Relaxed structures from a DFT study of Ag on Zn's site next to a vacancy of O in ZnO (P63mc)

They can include metastable forms, forms that only their symmetry keeps from distorting, and reference structures, such as a clean host or a free molecule. Many lattices were held, and may come from another functional. Learned potentials proposed many of the starting structures, and made any amorphous part.

A supercell with the defect (1 Ag, 69 O and 69 Zn atoms, charge +1), relaxed in r2SCAN:
139
Lattice="0 11.2078 -5.2115 8.0885 -8.4059 -5.2115 -8.0885 -8.4059 -5.2115" pbc="T T T"
O 0.015 -3.732 -13.656
O 0.002 -9.346 -13.644
Zn -3.235 -1.872 -13.054
Zn 0.017 -7.465 -13.037
Zn -1.601 -4.668 -13.049
Zn 1.625 -4.676 -13.03
Zn 0.008 -1.873 -13.02
Zn 3.237 -1.87 -13.004
O -3.228 -7.452 -11.057
O -1.609 -4.657 -11.067
O -3.257 -1.828 -11.065
O -1.658 0.936 -11.053
O 0.011 -13.084 -11.036
O -1.61 -10.282 -11.026
O 1.622 -10.278 -11.025
O 0 -7.481 -11.042
O 3.258 -7.494 -11.009
O 1.629 -4.66 -11.034
O -0.009 -1.851 -11.04
O 3.237 -1.871 -11.027
O 1.618 0.925 -11.039
O 4.868 0.933 -11.025
Ag -6.057 1.639 -10.556
Zn -3.219 -3.747 -10.454
Zn 0.047 -14.981 -10.425
Zn -1.598 -12.157 -10.412
Zn 1.627 -12.155 -10.409
Zn 0.008 -9.336 -10.406
Zn -1.599 -6.525 -10.436
Zn 1.626 -6.542 -10.445
Zn 0.012 -3.73 -10.438
Zn 3.235 -3.732 -10.386
Zn -1.618 -0.934 -10.41
Zn 1.624 -0.941 -10.405
Zn 4.853 -0.933 -10.402
Zn 0.019 1.864 -10.436
Zn 3.248 1.865 -10.426
Zn 6.527 1.856 -10.427
Zn -4.9 -1.22 -10.315
Zn -3.016 2.05 -10.309
O -4.853 -6.512 -8.49
O -1.618 -6.53 -8.456
O 1.621 -6.547 -8.454
O -6.474 -3.72 -8.456
O -3.241 -3.713 -8.48
O -0.004 -3.741 -8.457
O -0.019 1.867 -8.463
O -1.637 4.663 -8.46
O 1.606 4.67 -8.461
O -1.619 -12.142 -8.429
O 1.623 -12.149 -8.433
O -3.241 -9.326 -8.426
O 0 -9.345 -8.425
O 3.24 -9.346 -8.413
O 4.858 -6.534 -8.409
O 3.244 -3.728 -8.404
O 6.478 -3.733 -8.424
O -4.849 -0.937 -8.432
O -1.623 -0.929 -8.444
O 1.619 -0.937 -8.422
O 4.855 -0.935 -8.415
O -3.23 1.866 -8.426
O 3.235 1.871 -8.445
O 6.485 1.869 -8.446
O -4.843 4.676 -8.439
O 4.856 4.674 -8.443
O -6.435 1.856 -8.322
Zn -3.249 -7.428 -7.853
Zn -1.611 -10.28 -7.831
Zn 1.625 -10.284 -7.81
Zn 4.858 -10.281 -7.787
Zn 0.001 -7.465 -7.832
Zn 3.236 -7.471 -7.809
Zn -4.853 -4.653 -7.828
Zn -1.632 -4.658 -7.843
Zn 1.614 -4.682 -7.845
Zn 4.868 -4.669 -7.795
Zn -6.495 -1.872 -7.773
Zn -3.212 -1.875 -7.784
Zn -0.004 -1.884 -7.834
Zn 3.239 -1.86 -7.787
Zn 6.477 -1.867 -7.797
Zn -4.844 0.927 -7.763
Zn -1.599 0.919 -7.778
Zn 1.611 0.946 -7.841
Zn 4.866 0.947 -7.832
Zn -0.013 3.739 -7.836
Zn 3.23 3.742 -7.842
Zn -3.247 3.761 -7.768
Zn -1.624 6.533 -7.804
Zn 1.574 6.531 -7.848
O -6.417 -7.389 -5.902
O -3.244 -7.441 -5.867
O -1.629 -4.654 -5.867
O 1.603 -4.679 -5.855
O -4.832 -4.634 -5.855
O -0.022 -1.861 -5.856
O 1.611 0.964 -5.861
O -0.022 3.737 -5.862
O 3.228 3.771 -5.86
O 1.583 6.529 -5.865
O -0.038 9.258 -5.889
O -0.02 -7.479 -5.847
O 3.236 -7.473 -5.83
O 6.494 -7.479 -5.828
O 4.862 -4.677 -5.813
O -3.236 -1.864 -5.83
O 3.231 -1.859 -5.772
O -1.623 0.939 -5.826
O -3.246 3.722 -5.81
O -1.642 6.506 -5.833
Zn 3.226 -3.775 -5.261
Zn 1.568 -0.896 -5.278
Zn 3.238 1.894 -5.253
Zn 4.871 -6.56 -5.216
Zn -4.863 -6.489 -5.198
Zn -1.601 -6.492 -5.219
Zn 1.61 -6.549 -5.231
Zn -3.228 -3.725 -5.187
Zn -0.008 -3.73 -5.241
Zn -4.85 -0.95 -5.171
Zn -1.63 -0.925 -5.197
Zn 4.887 -0.903 -5.247
Zn -3.236 1.863 -5.164
Zn -0.009 1.88 -5.213
Zn 1.582 4.632 -5.214
Zn -1.629 4.656 -5.184
Zn -0.046 7.462 -5.193
O -0.02 -3.744 -3.268
O 1.572 -0.907 -3.262
O -3.237 -3.738 -3.218
O 3.217 -3.739 -3.226
O -1.634 -0.927 -3.236
O -0.015 1.886 -3.249
Zn 3.197 -1.849 -3
Zn -0.037 -1.88 -2.609
Zn -1.609 0.932 -2.591
Zn 1.611 0.978 -2.624
Zn 0.004 3.739 -2.583
